Relaxed crystal structures

Mn2CoRu5 (Pmm2), relaxed in r2SCAN:
{"group": "Pmm2", "cell": {"a": 2.705, "b": 8.391, "c": 4.643}, "sites": [["Mn", "1a", 0, 0, 0], ["Mn", "1c", 0.5, 0, 0.5047], ["Co", "1b", 0, 0.5, 0.002], ["Ru", "1d", 0.5, 0.5, 0.5039], ["Ru", "2g", 0, 0.2529, 0.3327], ["Ru", "2h", 0.5, 0.2542, 0.8436]]}

CoRu5 (P-6m2), relaxed in r2SCAN:
{"group": "P-6m2", "cell": {"a": 2.687, "c": 12.591}, "sites": [["Co", "1a", 0, 0, 0], ["Ru", "2h", "1/3", "2/3", 0.1623], ["Ru", "2g", 0, 0, 0.3293], ["Ru", "1d", "1/3", "2/3", 0.5]]}

Ta2MnCoRu4 (P4/mmm), relaxed in r2SCAN:
{"group": "P4/mmm", "cell": {"a": 4.343, "c": 6.132}, "sites": [["Mn", "1a", 0, 0, 0], ["Ta", "1c", 0.5, 0.5, 0], ["Co", "1d", 0.5, 0.5, 0.5], ["Ta", "1b", 0, 0, 0.5], ["Ru", "4i", 0, 0.5, 0.2502]]}

MnCoRu6 (Pmm2), relaxed in r2SCAN:
{"group": "Pmm2", "cell": {"a": 2.7, "b": 8.433, "c": 4.661}, "sites": [["Mn", "1a", 0, 0, 0], ["Co", "1c", 0.5, 0, 0.4995], ["Ru", "1b", 0, 0.5, 0.0055], ["Ru", "1d", 0.5, 0.5, 0.5011], ["Ru", "2g", 0, 0.2487, 0.3403], ["Ru", "2h", 0.5, 0.252, 0.8344]]}

CoRu4Rh3 (P-6m2), relaxed in r2SCAN:
{"group": "P-6m2", "cell": {"a": 5.372, "c": 4.261}, "sites": [["Co", "1a", 0, 0, 0], ["Ru", "1d", "1/3", "2/3", 0.5], ["Rh", "3j", 0.4993, 0.5007, 0], ["Ru", "3k", 0.8376, 0.1624, 0.5]]}

MnCoRu4Sn2 (P4/mmm), relaxed in r2SCAN:
{"group": "P4/mmm", "cell": {"a": 4.384, "c": 6.199}, "sites": [["Mn", "1a", 0, 0, 0], ["Sn", "1c", 0.5, 0.5, 0], ["Co", "1d", 0.5, 0.5, 0.5], ["Sn", "1b", 0, 0, 0.5], ["Ru", "4i", 0, 0.5, 0.2545]]}
